Relaxed structures from a DFT study of these cases:
- a Si dangling bond (backed by two Si and one Ge) with N in place of the Si near the interface of HfO2/SiO2 on Si0.75Ge0.25(001) strained to Si
- a Si dangling bond (backed by two Si and one Ge) near the interface of HfO2/SiO2 on Si0.75Ge0.25(001) strained to Si

They can include metastable forms and reference structures, such as a clean host or a free molecule. Learned potentials proposed many of the starting structures, and made any amorphous part.

A periodic cell (Ge22H3Hf33NO130Si99, charge -2), relaxed in r2SCAN:
288
Lattice="10.8885 0 0 0 10.8885 0 1.0626 -0.3853 38.1647" pbc="T T T"
O 2.845 2.755 0.047
O 8.318 8.123 0.095
Si 4.048 3.853 0.232
Si 9.479 9.263 0.207
Si 1.597 1.742 0.332
Si 2 7.051 0.306
Si 4.071 9.379 0.289
Si 7.207 6.978 0.408
Si 7.5 1.793 0.5
Si 9.139 3.561 0.493
Ge 2.824 0.048 1.545
Si 0.243 8.13 1.508
Si 8.515 0.039 1.64
Si 5.673 2.763 1.618
Si 3.069 5.495 1.645
Ge 5.593 8.176 1.639
Ge 8.302 5.384 1.737
Ge 0.071 2.749 1.768
Si 4.29 1.363 2.949
Ge 1.561 4.199 3.012
Si 9.808 6.78 2.973
Si 1.518 9.515 2.978
Ge 7.029 9.603 2.984
Si 6.915 4.083 3.141
Si 4.338 6.797 3.116
Si 9.768 1.284 3.177
Si 5.614 0.03 4.378
Ge 2.933 2.723 4.377
Si 8.345 2.701 4.433
Si 0.202 5.497 4.445
Ge 8.405 8.145 4.368
Si 2.912 8.192 4.375
Si 5.65 5.462 4.525
Si 0.255 10.834 4.48
Si 1.586 1.353 5.821
Si 6.965 1.365 5.762
Si 4.258 4.098 5.803
Si 9.734 4.081 5.79
Si 1.567 6.848 5.764
Si 7.041 6.813 5.845
Si 4.293 9.531 5.775
Si 9.739 9.512 5.792
Ge 8.332 -0.011 7.143
Si 2.987 0.035 7.169
Si 0.203 2.718 7.178
Ge 5.617 2.722 7.173
Ge 2.902 5.476 7.176
Si 8.411 5.451 7.191
Ge 11.077 8.144 7.186
Si 5.646 8.166 7.189
Si 9.712 1.353 8.53
Ge 1.611 9.551 8.542
Si 4.293 1.372 8.611
Si 1.542 4.098 8.564
Ge 7.005 4.114 8.59
Si 4.322 6.776 8.59
Si 9.724 6.789 8.607
Si 6.983 9.524 8.576
Si 11.044 -0.02 9.862
Si 2.953 2.807 9.93
Si 8.341 8.162 9.935
Si 5.674 0.021 9.962
Ge 8.34 2.661 9.993
Si 5.63 5.433 10.03
Si 11.096 5.441 9.966
Ge 2.984 8.158 9.985
Si 1.507 1.41 11.089
Si 9.685 4.111 11.293
Si 6.949 6.878 11.344
Si 9.715 9.523 11.282
Si 4.363 9.561 11.334
Si 1.585 6.78 11.351
Si 6.998 1.288 11.46
Si 4.33 4.031 11.479
Ge 2.859 0.101 12.462
Ge 11.063 2.675 12.551
Si 11.048 8.141 12.643
Ge 8.28 5.447 12.695
Si 8.375 -0.126 12.766
Si 3.041 5.577 12.766
Si 5.573 2.498 12.949
Ge 5.769 8.341 12.857
Si 1.51 9.612 13.824
Ge 1.635 4.046 13.881
Si 9.709 1.328 14.013
Si 9.726 6.805 14.059
Si 6.907 4.074 14.167
Si 4.258 7.076 14.228
Si 4.132 0.919 14.3
Ge 7.024 9.791 14.525
Si 10.93 5.172 15.188
N 4.254 10.403 15.237
Si 0.457 0.22 15.281
Si 2.636 2.417 15.252
Si 8.679 2.984 15.286
Si 3.246 9.055 15.265
Si 5.84 5.831 15.418
Si 8.258 7.903 15.563
O 1.411 1.459 15.789
O 9.82 4.079 15.79
O 7.09 6.784 15.866
H 0.784 5.793 16.309
O 3.081 3.271 16.581
O 8.177 2.217 16.657
O 11.129 10.271 16.7
O 2.497 8.776 16.758
O 5.15 5.435 16.863
O 8.92 8.076 17.099
Si 1.274 9.403 17.615
Si 7.874 2.73 18.142
Si 2.615 3.387 18.108
O 6.485 3.561 18.109
O 1.088 3.974 18.247
O 10.055 5.916 18.173
Si 5.323 4.676 18.251
Si 9.82 7.515 18.308
O 11.259 8.254 18.343
O 9.236 3.474 18.675
O 2.713 1.933 18.795
O 3.837 4.247 18.785
Si 10.52 4.491 18.784
O 1.915 10.288 18.833
O 7.493 1.507 19.119
O 5.939 5.602 19.451
Si 2.056 0.768 19.663
O 9.051 7.751 19.777
O 0.563 1.314 20.056
O 6.677 10.083 20.14
Si 7.543 0.56 20.398
O 10.74 4.726 20.375
O 9.13 0.249 20.639
Si 6.373 5.185 20.946
O 2.903 0.56 21.035
Si 10.398 1.04 21.214
O 7.82 4.544 21.257
Si 9.204 7.984 21.364
Hf 6.001 8.788 21.427
O 5.277 4.147 21.589
O 6.355 6.647 21.68
O 7.067 1.226 21.791
O 3.246 5.756 21.825
O 10.343 8.96 21.793
Hf 9.721 4.466 21.956
O 10.028 2.415 22.078
O 4.152 8.231 22.071
O 9.331 6.577 22.237
O 7.844 8.545 22.186
O 2.834 3.144 22.323
Si 3.882 4.359 22.339
O 1.548 7.699 22.314
O 11.073 0.29 22.493
Si 3.01 7.182 22.532
O 5.422 10.251 22.719
Hf 3.126 1.03 22.923
O 11.286 4.813 23.304
Hf 0.695 9.24 23.288
Hf 7.575 6.616 23.466
O 2.593 9.954 23.454
Hf 6.576 0.845 23.667
O 4.893 1.94 23.721
O 1.589 1.817 23.905
O 3.84 4.587 24.004
O 6.463 4.991 23.982
Hf 10.432 1.543 24.104
O 8.853 4.86 24.115
O 8.404 1.973 24.167
O 3.339 7.192 24.209
O 5.88 7.594 24.214
Hf 1.841 3.828 24.324
Hf 4.449 9.179 24.264
O 11.457 7.83 24.822
Hf 10.422 6.033 24.876
O 8.716 7.445 24.934
O 10.632 10.603 24.889
O 6.217 10.14 25.04
Hf 5.036 5.912 25.141
O 3.715 0.332 25.225
Hf 7.501 3.599 25.165
O 10.991 3.071 25.416
O 1.37 5.479 25.622
O 6.569 1.665 25.692
Hf 4.531 2.189 25.854
O 2.709 3.013 26.06
O 5.584 4.004 26.1
Hf 2.153 7.313 26.161
O 3.713 8.765 26.179
O 6.693 6.267 26.487
O 3.753 6.014 26.666
O 8.6 9.765 26.673
O 9.782 5.993 26.757
Hf 6.813 -0.245 26.897
Hf 8.292 7.58 26.925
Hf 10.52 10.414 26.938
O 1.454 0.769 27.008
O 1.279 9.116 27.025
O 7.992 3.75 27.062
Hf 3.024 10.468 27.052
O 9.922 1.445 27.19
Hf 0.937 2.71 27.304
O 4.692 0.897 27.509
O 6.489 8.818 27.709
Hf 6.505 4.908 28.045
O 1.94 6.899 28.226
O 9.97 7.942 28.169
O 7.263 1.129 28.34
O 10.386 3.909 28.352
Hf 8.873 2.49 28.528
O 2.231 3.789 28.474
O 4.894 3.681 28.631
Hf 3.377 5.466 28.648
O 8.02 6.163 28.704
Hf 9.952 5.851 28.895
O 5.219 6.391 29.003
O 2.769 9.713 29.024
O 10.615 10.328 29.027
Hf 0.829 8.505 29.13
Hf 5.591 1.876 29.348
O 0.918 1.862 29.503
Hf 5.759 8.328 29.536
O 7.294 3.46 29.555
O 5.408 10.486 29.817
O 3.721 1.502 30.044
O 11.061 6.929 30.263
O 9.273 1.872 30.424
Hf 2.352 2.965 30.35
O 2.895 5.109 30.535
O 7.375 8.199 30.515
Hf 10.894 0.483 30.735
Hf 3.603 10.359 30.674
O 9.532 4.656 30.886
O 4.4 8.467 31.041
O 0.909 9.352 31.04
O 5.843 2.498 31.388
Hf 7.922 3.234 31.545
O 1.941 0.844 31.75
O 1.047 3.676 31.805
Si 10.568 4.491 32.106
Si 7.704 8.394 32.085
O 3.496 3.372 32.22
O 7.065 4.922 32.215
O 9.164 7.831 32.346
Hf 11.157 7.859 32.297
O 9.874 0.086 32.426
O 2.384 7.203 32.409
O 7.457 9.941 32.458
Hf 2.504 5.173 32.613
Si 4.826 2.592 32.666
O 7.796 1.692 32.77
O 11.226 5.802 32.77
O 6.493 7.581 32.901
O 3.203 9.826 32.852
O 4.255 1.104 33.023
Si 8.401 0.236 33.073
Si 2.74 0.466 33.141
O 4.717 5.934 33.084
Hf 4.044 7.94 33.114
O 9.743 3.574 33.202
Si 6.367 5.927 33.236
O 5.434 3.309 33.997
O 11.181 8.715 34.081
O 1.913 0.771 34.454
O 2.438 5.18 34.57
O 7.176 5.826 34.646
O 8.252 0.052 34.693
Si 9.967 3.421 34.871
O 3.407 7.59 34.964
O 11.498 2.873 35.189
O 8.771 2.491 35.393
O 9.626 4.903 35.4
O 9.247 7.456 35.374
O 3.476 2.532 35.455
Si 5.104 2.785 35.531
Si 10.745 8.126 35.518
O 6.181 1.547 35.645
Si 1.946 1.951 35.583
Si 8.477 6.049 35.614
Si 2.431 6.428 35.601
Si 7.793 1.223 35.712
O 11.807 6.954 35.849
O 5.442 3.777 36.776
O 10.814 9.194 36.762
O 1.852 1.259 37.036
O 2.833 5.855 37.064
O 7.863 5.971 37.107
O 8.119 0.761 37.208
H 5.781 9.563 37.239
H 10.681 3.595 37.325
O 4.024 7.892 37.961

A periodic cell (Ge22H3Hf33NO130Si99, charge -2), relaxed in r2SCAN:
288
Lattice="10.8885 0 0 0 10.8885 0 1.0626 -0.3853 38.1647" pbc="T T T"
O 2.859 2.764 0.039
O 8.328 8.134 0.088
Si 4.06 3.867 0.221
Si 9.488 9.276 0.199
Si 1.612 1.752 0.334
Si 2.013 7.068 0.302
Si 4.085 9.391 0.281
Si 7.219 6.989 0.407
Si 7.516 1.81 0.494
Si 9.159 3.578 0.487
Ge 2.848 0.061 1.545
Si 0.259 8.151 1.5
Si 8.533 0.057 1.633
Si 5.692 2.787 1.607
Si 3.086 5.511 1.636
Ge 5.608 8.192 1.634
Ge 8.324 5.401 1.734
Ge 0.089 2.767 1.765
Si 4.317 1.387 2.941
Ge 1.581 4.219 3.005
Si 9.829 6.802 2.968
Si 1.537 9.529 2.975
Ge 7.044 9.624 2.975
Si 6.935 4.101 3.136
Si 4.354 6.809 3.11
Si 9.788 1.3 3.174
Si 5.644 0.059 4.375
Ge 2.96 2.746 4.367
Si 8.367 2.721 4.428
Si 0.228 5.522 4.439
Si 2.931 8.203 4.369
Ge 8.426 8.174 4.357
Si 0.28 -0.034 4.475
Si 5.672 5.482 4.519
Si 1.617 1.374 5.81
Si 7.005 1.383 5.771
Si 4.286 4.115 5.799
Si 9.759 4.106 5.777
Si 7.061 6.845 5.829
Si 1.589 6.863 5.772
Si 9.764 9.535 5.788
Si 4.313 9.557 5.754
Si 3.005 0.044 7.16
Ge 8.389 0.021 7.163
Si 0.239 2.747 7.159
Ge 5.642 2.734 7.168
Ge 2.936 5.491 7.182
Si 8.437 5.488 7.167
Ge 0.202 8.163 7.187
Si 5.679 8.218 7.167
Si 9.787 1.392 8.546
Ge 1.611 9.58 8.544
Si 4.323 1.364 8.592
Si 1.571 4.102 8.565
Ge 7.035 4.154 8.554
Si 4.345 6.848 8.555
Si 9.735 6.811 8.612
Si 7.027 9.55 8.576
Si 11.11 0.026 9.924
Si 2.977 2.775 9.908
Si 5.715 0.036 9.959
Ge 8.398 2.729 9.953
Si 5.671 5.514 9.956
Si 11.124 5.465 9.953
Ge 2.982 8.186 9.974
Si 8.375 8.201 9.962
Si 1.633 1.374 11.207
Si 4.342 4.122 11.316
Si 9.741 4.142 11.305
Si 4.375 9.577 11.316
Si 9.762 9.554 11.327
Si 7.047 1.377 11.393
Si 1.578 6.806 11.35
Si 6.981 6.889 11.35
Ge 3.055 0.115 12.646
Ge 11.104 2.674 12.558
Si 8.411 -0.009 12.744
Si 5.673 2.761 12.732
Si 3.021 5.509 12.676
Ge 8.371 5.525 12.707
Si 11.142 8.221 12.702
Ge 5.629 8.231 12.832
Ge 1.677 4.011 13.905
Si 1.762 9.51 13.96
Si 9.819 1.319 14.058
Si 7.003 4.133 14.124
Si 9.745 6.93 14.104
Si 4.642 1.193 14.171
Si 4.115 6.935 14.217
Ge 6.893 9.812 14.305
N 5.83 0.26 14.859
Si 2.826 2.371 15.242
Si 10.966 5.224 15.201
Si 0.61 0.145 15.275
Si 8.733 2.99 15.278
Si 5.805 5.799 15.373
Si 8.141 7.992 15.624
Si 3.285 8.745 15.622
O 1.668 1.316 15.742
O 9.848 4.12 15.777
O 6.99 6.85 15.796
H 0.802 5.814 16.348
O 3.092 3.273 16.591
O 8.199 2.26 16.653
O 11.135 10.285 16.716
O 5.176 5.388 16.845
O 2.181 8.401 16.91
O 8.754 8.086 17.18
Si 1.141 9.34 17.701
Si 7.876 2.732 18.144
Si 2.596 3.396 18.107
O 6.47 3.534 18.15
O 1.072 4.006 18.248
O 10.017 5.962 18.201
Si 5.314 4.659 18.251
Si 9.657 7.534 18.395
O 11.001 8.405 18.548
O 9.226 3.501 18.683
O 2.664 1.937 18.79
O 3.823 4.247 18.79
Si 10.502 4.526 18.789
O 1.928 10.262 18.81
O 7.528 1.483 19.103
O 5.922 5.601 19.448
Si 2.028 0.746 19.64
O 8.854 7.689 19.853
O 11.411 1.262 20.032
O 6.653 10.073 20.145
Si 7.519 0.551 20.395
O 10.72 4.75 20.384
O 9.093 0.219 20.677
Si 6.354 5.176 20.942
O 2.874 0.549 21.017
Si 10.375 1.013 21.21
O 7.8 4.529 21.252
Si 9.131 7.966 21.417
Hf 5.977 8.769 21.424
O 5.255 4.14 21.585
O 6.341 6.632 21.691
O 7.018 1.231 21.775
O 3.216 5.739 21.823
O 10.299 8.929 21.789
Hf 9.694 4.451 21.953
O 10.018 2.398 22.067
O 4.134 8.209 22.082
O 2.81 3.127 22.312
Si 3.857 4.342 22.332
O 9.292 6.561 22.286
O 1.525 7.689 22.299
O 7.793 8.544 22.258
O 11.059 0.268 22.487
Si 2.983 7.163 22.53
O 5.384 10.237 22.713
Hf 3.098 1.009 22.903
O 11.255 4.794 23.306
Hf 0.666 9.218 23.276
O 2.565 9.937 23.449
Hf 7.532 6.593 23.497
Hf 6.545 0.827 23.651
O 4.858 1.917 23.719
O 1.568 1.799 23.898
O 3.81 4.566 23.999
O 6.428 4.959 23.989
Hf 10.41 1.524 24.098
O 8.822 4.833 24.132
O 8.38 1.947 24.158
O 3.301 7.17 24.208
O 5.839 7.565 24.238
Hf 1.814 3.809 24.32
Hf 4.42 9.159 24.263
O 11.428 7.811 24.814
Hf 10.39 6.015 24.875
O 10.606 10.586 24.886
O 8.687 7.426 24.951
O 6.194 10.12 25.031
Hf 4.999 5.881 25.148
O 3.691 0.305 25.229
Hf 7.474 3.572 25.168
O 10.969 3.045 25.414
O 1.34 5.459 25.62
O 6.542 1.642 25.682
Hf 4.503 2.163 25.85
O 2.686 2.993 26.055
O 5.554 3.976 26.108
Hf 2.121 7.293 26.157
O 3.682 8.743 26.177
O 6.668 6.241 26.492
O 3.719 5.992 26.668
O 8.577 9.746 26.675
O 9.762 5.977 26.762
Hf 6.793 -0.263 26.887
Hf 8.266 7.558 26.935
Hf 10.496 10.397 26.935
O 1.431 0.75 27.008
O 1.251 9.097 27.023
O 7.966 3.727 27.064
Hf 2.999 10.446 27.052
O 9.9 1.427 27.19
Hf 0.916 2.692 27.303
O 4.663 0.878 27.508
O 6.458 8.805 27.705
Hf 6.482 4.887 28.052
O 1.913 6.882 28.225
O 9.943 7.924 28.177
O 7.238 1.111 28.334
O 10.364 3.889 28.351
Hf 8.851 2.47 28.528
O 2.211 3.773 28.473
O 4.873 3.662 28.643
Hf 3.352 5.453 28.652
O 7.998 6.142 28.709
Hf 9.932 5.831 28.898
O 5.196 6.376 29.003
O 2.749 9.692 29.022
O 10.595 10.312 29.027
Hf 11.694 8.488 29.128
Hf 5.57 1.855 29.353
O 0.902 1.846 29.505
Hf 5.738 8.315 29.537
O 7.276 3.441 29.558
O 5.384 10.47 29.82
O 3.701 1.484 30.047
O 11.044 6.912 30.264
O 9.254 1.853 30.423
Hf 2.336 2.951 30.351
O 2.872 5.095 30.537
O 7.358 8.193 30.513
Hf 10.877 0.467 30.735
Hf 3.577 10.341 30.675
O 9.519 4.638 30.886
O 4.379 8.45 31.039
O 0.898 9.337 31.038
O 5.829 2.478 31.388
Hf 7.907 3.218 31.547
O 1.924 0.828 31.755
O 1.034 3.658 31.808
Si 10.555 4.475 32.107
Si 7.691 8.383 32.083
O 3.484 3.359 32.219
O 7.053 4.908 32.216
O 9.152 7.819 32.34
Hf 11.146 7.844 32.296
O 9.861 0.072 32.428
O 2.372 7.187 32.41
O 7.445 9.928 32.464
Hf 2.491 5.158 32.619
Si 4.813 2.576 32.666
O 7.784 1.679 32.773
O 11.214 5.786 32.77
O 6.481 7.568 32.897
O 3.189 9.813 32.852
O 4.24 1.09 33.026
Si 8.389 0.223 33.078
Si 2.726 0.452 33.145
O 4.707 5.921 33.089
Hf 4.033 7.926 33.113
O 9.731 3.562 33.203
Si 6.357 5.914 33.239
O 5.428 3.296 33.992
O 11.175 8.706 34.074
O 1.906 0.76 34.461
O 2.426 5.175 34.575
O 7.172 5.82 34.646
O 8.243 0.044 34.698
Si 9.961 3.414 34.872
O 3.396 7.587 34.961
O 11.492 2.865 35.188
O 8.764 2.486 35.394
O 9.621 4.899 35.397
O 9.243 7.454 35.369
O 3.472 2.529 35.451
Si 5.1 2.782 35.529
Si 10.74 8.125 35.515
O 6.175 1.542 35.65
Si 1.942 1.945 35.585
Si 8.475 6.046 35.613
Si 2.422 6.426 35.603
Si 7.788 1.219 35.717
O 11.799 6.951 35.851
O 5.444 3.785 36.761
O 10.816 9.202 36.751
O 1.857 1.26 37.042
O 2.834 5.864 37.066
O 7.868 5.975 37.109
O 8.122 0.763 37.212
H 5.795 9.575 37.23
H 10.704 3.616 37.32
O 4.039 7.904 37.95

A periodic cell (Ge22H3Hf33NO130Si99, charge -1, net moment 1 μB), relaxed in r2SCAN:
288
Lattice="10.8885 0 0 0 10.8885 0 1.0626 -0.3853 38.1647" pbc="T T T"
O 2.853 2.77 0.059
O 8.321 8.14 0.107
Si 4.057 3.87 0.221
Si 9.484 9.279 0.199
Si 1.605 1.756 0.332
Si 2.008 7.068 0.298
Si 4.079 9.395 0.281
Si 7.214 6.99 0.405
Si 7.512 1.813 0.491
Si 9.154 3.582 0.486
Ge 2.84 0.065 1.544
Si 0.254 8.151 1.499
Si 8.527 0.061 1.634
Si 5.687 2.787 1.607
Si 3.081 5.515 1.637
Ge 5.6 8.193 1.633
Ge 8.316 5.402 1.734
Ge 0.081 2.768 1.765
Si 4.308 1.388 2.939
Ge 1.572 4.222 3.001
Si 9.82 6.804 2.965
Si 1.53 9.532 2.973
Ge 7.034 9.627 2.971
Si 6.927 4.103 3.135
Si 4.346 6.814 3.11
Si 9.779 1.304 3.174
Si 5.632 0.058 4.375
Ge 2.95 2.748 4.362
Si 8.358 2.724 4.428
Si 0.218 5.522 4.436
Si 2.922 8.208 4.371
Ge 8.416 8.176 4.352
Si 0.271 -0.032 4.472
Si 5.663 5.484 4.516
Si 1.606 1.378 5.805
Si 6.993 1.383 5.765
Si 4.275 4.117 5.793
Si 9.749 4.11 5.776
Si 7.052 6.848 5.824
Si 1.579 6.865 5.766
Si 9.752 9.537 5.782
Si 4.301 9.561 5.76
Ge 8.375 0.022 7.154
Si 2.989 0.051 7.162
Si 0.227 2.748 7.155
Ge 5.63 2.734 7.16
Ge 2.923 5.492 7.173
Si 8.424 5.491 7.165
Si 5.667 8.215 7.166
Ge 11.079 8.164 7.178
Si 9.768 1.394 8.538
Ge 7.021 4.15 8.547
Ge 1.591 9.582 8.54
Si 4.311 1.374 8.592
Si 1.558 4.108 8.557
Si 4.332 6.84 8.551
Si 9.725 6.816 8.604
Si 7.012 9.555 8.569
Si 11.083 0.026 9.918
Ge 8.386 2.732 9.948
Si 2.961 2.786 9.907
Si 11.107 5.463 9.945
Si 8.357 8.2 9.95
Si 5.704 0.043 9.957
Si 5.653 5.5 9.954
Ge 2.971 8.189 9.961
Si 1.604 1.385 11.186
Si 4.332 4.114 11.335
Si 9.728 4.141 11.303
Si 1.565 6.811 11.332
Si 6.977 6.871 11.329
Si 4.363 9.576 11.304
Si 9.719 9.564 11.323
Si 7.033 1.386 11.392
Ge 3.046 0.142 12.607
Ge 11.093 2.679 12.556
Si 2.978 5.5 12.675
Ge 8.356 5.518 12.705
Si 11.088 8.195 12.668
Si 8.379 0.003 12.761
Si 5.662 2.744 12.761
Ge 5.653 8.238 12.8
Ge 1.657 4.005 13.924
Si 1.642 9.593 13.867
Si 9.79 1.344 14.06
Si 6.998 4.13 14.14
Si 9.723 6.921 14.109
Si 4.603 1.163 14.19
Si 4.191 6.88 14.172
Ge 6.867 9.795 14.325
N 5.634 0.08 14.924
Si 10.953 5.227 15.216
Si 0.564 0.182 15.288
Si 2.815 2.374 15.261
Si 8.723 3 15.302
Si 5.833 5.781 15.42
Si 3.076 8.593 15.383
Si 8.148 7.993 15.641
O 1.657 1.313 15.751
O 9.838 4.128 15.792
O 6.995 6.853 15.835
H 0.804 5.83 16.348
O 3.089 3.269 16.604
O 8.191 2.244 16.657
O 11.138 10.263 16.7
O 5.153 5.399 16.864
O 2.273 8.48 16.85
O 8.795 8.097 17.172
Si 1.176 9.354 17.686
Si 2.59 3.39 18.126
O 6.459 3.529 18.113
Si 7.864 2.723 18.154
O 1.064 3.994 18.241
O 10.017 5.944 18.182
Si 5.31 4.654 18.271
Si 9.693 7.521 18.388
O 11.08 8.343 18.481
O 9.217 3.492 18.674
O 2.667 1.93 18.799
O 3.816 4.247 18.799
Si 10.495 4.514 18.799
O 1.957 10.264 18.787
O 7.501 1.481 19.109
O 5.937 5.587 19.452
Si 2.04 0.737 19.66
O 8.906 7.706 19.835
O 11.415 1.229 20.03
O 6.648 10.067 20.145
Si 7.515 0.544 20.404
O 10.719 4.746 20.384
O 9.095 0.22 20.655
O 2.884 0.532 21.027
Si 6.369 5.176 20.955
Si 10.373 1.006 21.214
O 7.813 4.522 21.247
Si 9.155 7.972 21.412
Hf 5.984 8.777 21.451
O 5.267 4.142 21.588
O 6.361 6.64 21.685
O 7.028 1.223 21.785
O 3.228 5.737 21.824
O 10.33 8.93 21.768
Hf 9.703 4.448 21.971
O 10.024 2.398 22.057
O 4.138 8.208 22.065
O 7.819 8.554 22.248
O 2.83 3.119 22.313
Si 3.869 4.341 22.339
O 9.301 6.563 22.271
O 1.534 7.682 22.305
O 11.046 0.263 22.495
Si 2.994 7.162 22.532
O 5.38 10.25 22.725
Hf 3.118 1.007 22.922
O 11.27 4.793 23.306
Hf 0.675 9.214 23.283
Hf 7.552 6.604 23.502
O 2.57 9.933 23.452
Hf 6.557 0.83 23.67
O 4.874 1.927 23.73
O 1.577 1.795 23.893
O 3.821 4.569 24.002
O 6.444 4.972 23.985
Hf 10.419 1.521 24.108
O 8.837 4.837 24.123
O 8.391 1.954 24.157
O 3.319 7.176 24.209
O 5.854 7.579 24.224
Hf 1.826 3.807 24.326
Hf 4.425 9.165 24.276
O 11.441 7.809 24.818
Hf 10.406 6.012 24.885
O 10.617 10.584 24.891
O 8.705 7.43 24.952
O 6.204 10.124 25.039
Hf 5.014 5.889 25.147
O 3.7 0.309 25.222
Hf 7.485 3.578 25.17
O 10.981 3.047 25.415
O 1.356 5.458 25.623
O 6.558 1.647 25.69
Hf 4.518 2.17 25.863
O 2.698 2.991 26.056
O 5.566 3.981 26.1
Hf 2.134 7.294 26.164
O 3.694 8.746 26.184
O 6.68 6.245 26.487
O 3.735 5.996 26.669
O 8.586 9.748 26.679
O 9.773 5.975 26.766
Hf 6.803 -0.264 26.9
Hf 8.278 7.562 26.941
Hf 10.505 10.398 26.943
O 1.44 0.752 27.008
O 1.262 9.098 27.025
O 7.977 3.731 27.064
Hf 3.006 10.449 27.058
O 9.909 1.43 27.191
Hf 0.924 2.693 27.31
O 4.673 0.874 27.508
O 6.471 8.801 27.709
Hf 6.492 4.891 28.052
O 1.924 6.882 28.228
O 9.954 7.924 28.178
O 7.248 1.112 28.339
O 10.374 3.891 28.355
Hf 8.861 2.472 28.532
O 2.223 3.772 28.475
O 4.885 3.656 28.63
Hf 3.363 5.452 28.653
O 8.007 6.147 28.708
Hf 9.941 5.833 28.905
O 5.207 6.373 29.004
O 2.757 9.696 29.023
O 10.603 10.313 29.03
Hf 0.816 8.49 29.133
Hf 5.581 1.857 29.358
O 0.91 1.847 29.505
Hf 5.748 8.313 29.542
O 7.285 3.445 29.559
O 5.393 10.468 29.819
O 3.711 1.486 30.049
O 11.053 6.915 30.268
O 9.262 1.857 30.427
Hf 2.343 2.95 30.355
O 2.883 5.094 30.538
O 7.367 8.191 30.518
Hf 10.885 0.469 30.74
Hf 3.587 10.342 30.676
O 9.526 4.643 30.888
O 4.387 8.451 31.042
O 0.906 9.34 31.041
O 5.837 2.481 31.391
Hf 7.915 3.222 31.55
O 1.933 0.833 31.757
O 1.04 3.663 31.809
Si 10.562 4.48 32.109
Si 7.697 8.385 32.088
O 3.49 3.36 32.223
O 7.059 4.909 32.221
O 9.158 7.821 32.349
Hf 11.151 7.847 32.298
O 9.867 0.074 32.432
O 2.379 7.19 32.413
O 7.45 9.931 32.466
Hf 2.498 5.161 32.619
Si 4.82 2.58 32.668
O 7.791 1.683 32.779
O 11.22 5.79 32.774
O 6.486 7.57 32.901
O 3.196 9.816 32.854
O 4.248 1.095 33.033
Si 8.394 0.226 33.079
Si 2.734 0.455 33.146
O 4.711 5.923 33.092
Hf 4.04 7.929 33.114
O 9.737 3.566 33.206
Si 6.362 5.917 33.24
O 5.432 3.301 33.995
O 11.183 8.707 34.081
O 1.912 0.764 34.462
O 2.428 5.175 34.577
O 8.248 0.046 34.7
O 7.175 5.822 34.65
Si 9.965 3.418 34.871
O 3.402 7.588 34.967
O 11.495 2.869 35.196
O 8.771 2.489 35.401
O 9.625 4.9 35.403
O 9.247 7.456 35.381
O 3.476 2.532 35.464
Si 5.104 2.784 35.528
Si 10.745 8.125 35.517
Si 1.945 1.949 35.584
Si 8.478 6.047 35.612
Si 2.426 6.427 35.602
Si 7.792 1.222 35.714
O 6.179 1.547 35.657
O 11.805 6.955 35.865
O 5.444 3.785 36.769
O 10.814 9.202 36.758
O 1.856 1.264 37.044
O 2.838 5.862 37.068
O 7.869 5.976 37.112
O 8.121 0.764 37.214
H 5.793 9.581 37.235
H 10.708 3.627 37.327
O 4.03 7.91 37.958
